Relaxed crystal structures

In2AlAs3 (I-4m2), relaxed in HSEsol:
{"group": "I-4m2", "cell": {"a": 4.186, "c": 17.666}, "sites": [["In", "4e", 0, 0, 0.3372], ["Al", "2a", 0, 0, 0], ["As", "2c", 0, 0.5, 0.25], ["As", "4f", 0, 0.5, 0.5746]]}

InAsTe3 (R3m), relaxed in HSEsol:
{"group": "R3m", "cell": {"a": 4.124, "c": 29.454}, "sites": [["Te", "3a", 0, 0, 0], ["In", "3a", 0, 0, 0.3989], ["Te", "3a", 0, 0, 0.7844], ["As", "3a", 0, 0, 0.6054], ["Te", "3a", 0, 0, 0.2216]]}

AlAsTe3 (C2/m), relaxed in HSEsol:
{"group": "C2/m", "cell": {"a": 14.678, "b": 3.959, "c": 9.511, "beta": 94.34}, "sites": [["As", "4i", 0.6144, 0, 0.4546], ["Al", "4i", 0.2001, 0, 0.1347], ["Te", "4i", 0.0398, 0, 0.2912], ["Te", "4i", 0.7666, 0, 0.3312], ["Te", "4i", 0.3692, 0, 0.0348]]}

AlAsTe3 (R3m), relaxed in HSEsol:
{"group": "R3m", "cell": {"a": 3.983, "c": 29.462}, "sites": [["Te", "3a", 0, 0, 0], ["Al", "3a", 0, 0, 0.3927], ["Te", "3a", 0, 0, 0.7736], ["As", "3a", 0, 0, 0.6015], ["Te", "3a", 0, 0, 0.2161]]}

WAlAs (Fdd2), relaxed in HSEsol:
{"group": "Fdd2", "cell": {"a": 4.696, "b": 9.2, "c": 8.041}, "sites": [["W", "8a", 0, 0, 0], ["Al", "8a", 0, 0, 0.3367], ["As", "8a", 0, 0, 0.671]]}

InAsTe2 (R-3m), relaxed in HSEsol:
{"group": "R-3m", "cell": {"a": 4.252, "c": 21.186}, "sites": [["In", "3a", 0, 0, 0], ["As", "3b", 0, 0, 0.5], ["Te", "6c", 0, 0, 0.2409]]}

AlAs3Te6 (Cm), relaxed in HSEsol:
{"group": "Cm", "cell": {"a": 14.485, "b": 3.953, "c": 9.772, "beta": 94.39}, "sites": [["Al", "2a", 0.2, 0, 0.135], ["As", "2a", 0.7963, 0, 0.854], ["As", "2a", 0.6176, 0, 0.4434], ["As", "2a", 0.386, 0, 0.5479], ["Te", "2a", 0.0408, 0, 0.2793], ["Te", "2a", 0.9692, 0, 0.6973], ["Te", "2a", 0.7707, 0, 0.3196], ["Te", "2a", 0.2231, 0, 0.6484], ["Te", "2a", 0.3693, 0, 0.0253], ["Te", "2a", 0.6312, 0, 0.9624]]}

InAs3Te6 (Cm), relaxed in HSEsol:
{"group": "Cm", "cell": {"a": 14.386, "b": 4.042, "c": 9.905, "beta": 96.31}, "sites": [["In", "2a", 0.202, 0, 0.137], ["As", "2a", 0.8041, 0, 0.8589], ["As", "2a", 0.6173, 0, 0.4524], ["As", "2a", 0.3875, 0, 0.5585], ["Te", "2a", 0.0349, 0, 0.2945], ["Te", "2a", 0.9728, 0, 0.7059], ["Te", "2a", 0.7748, 0, 0.3442], ["Te", "2a", 0.2264, 0, 0.6599], ["Te", "2a", 0.3827, 0, 0.028], ["Te", "2a", 0.6312, 0, 0.9477]]}

AlAs3Te6 (Pm), relaxed in HSEsol:
{"group": "Pm", "cell": {"a": 6.914, "b": 3.989, "c": 10.204, "beta": 101.83}, "sites": [["Te", "1a", 0, 0, 0], ["Te", "1b", 0.4865, 0.5, -0.0015], ["Al", "1a", 0.3744, 0, 0.1629], ["As", "1b", 0.8971, 0.5, 0.1925], ["Te", "1a", 0.7515, 0, 0.3318], ["Te", "1b", 0.2711, 0.5, 0.3241], ["As", "1a", 0.5961, 0, 0.7878], ["As", "1b", 0.12, 0.5, 0.8275], ["Te", "1a", 0.2183, 0, 0.6567], ["Te", "1b", 0.7204, 0.5, 0.6445]]}

In2AlSb3 (I-4m2), relaxed in HSEsol:
{"group": "I-4m2", "cell": {"a": 4.493, "c": 19.077}, "sites": [["In", "4e", 0, 0, 0.3364], ["Al", "2a", 0, 0, 0], ["Sb", "2c", 0, 0.5, 0.25], ["Sb", "4f", 0, 0.5, 0.5765]]}
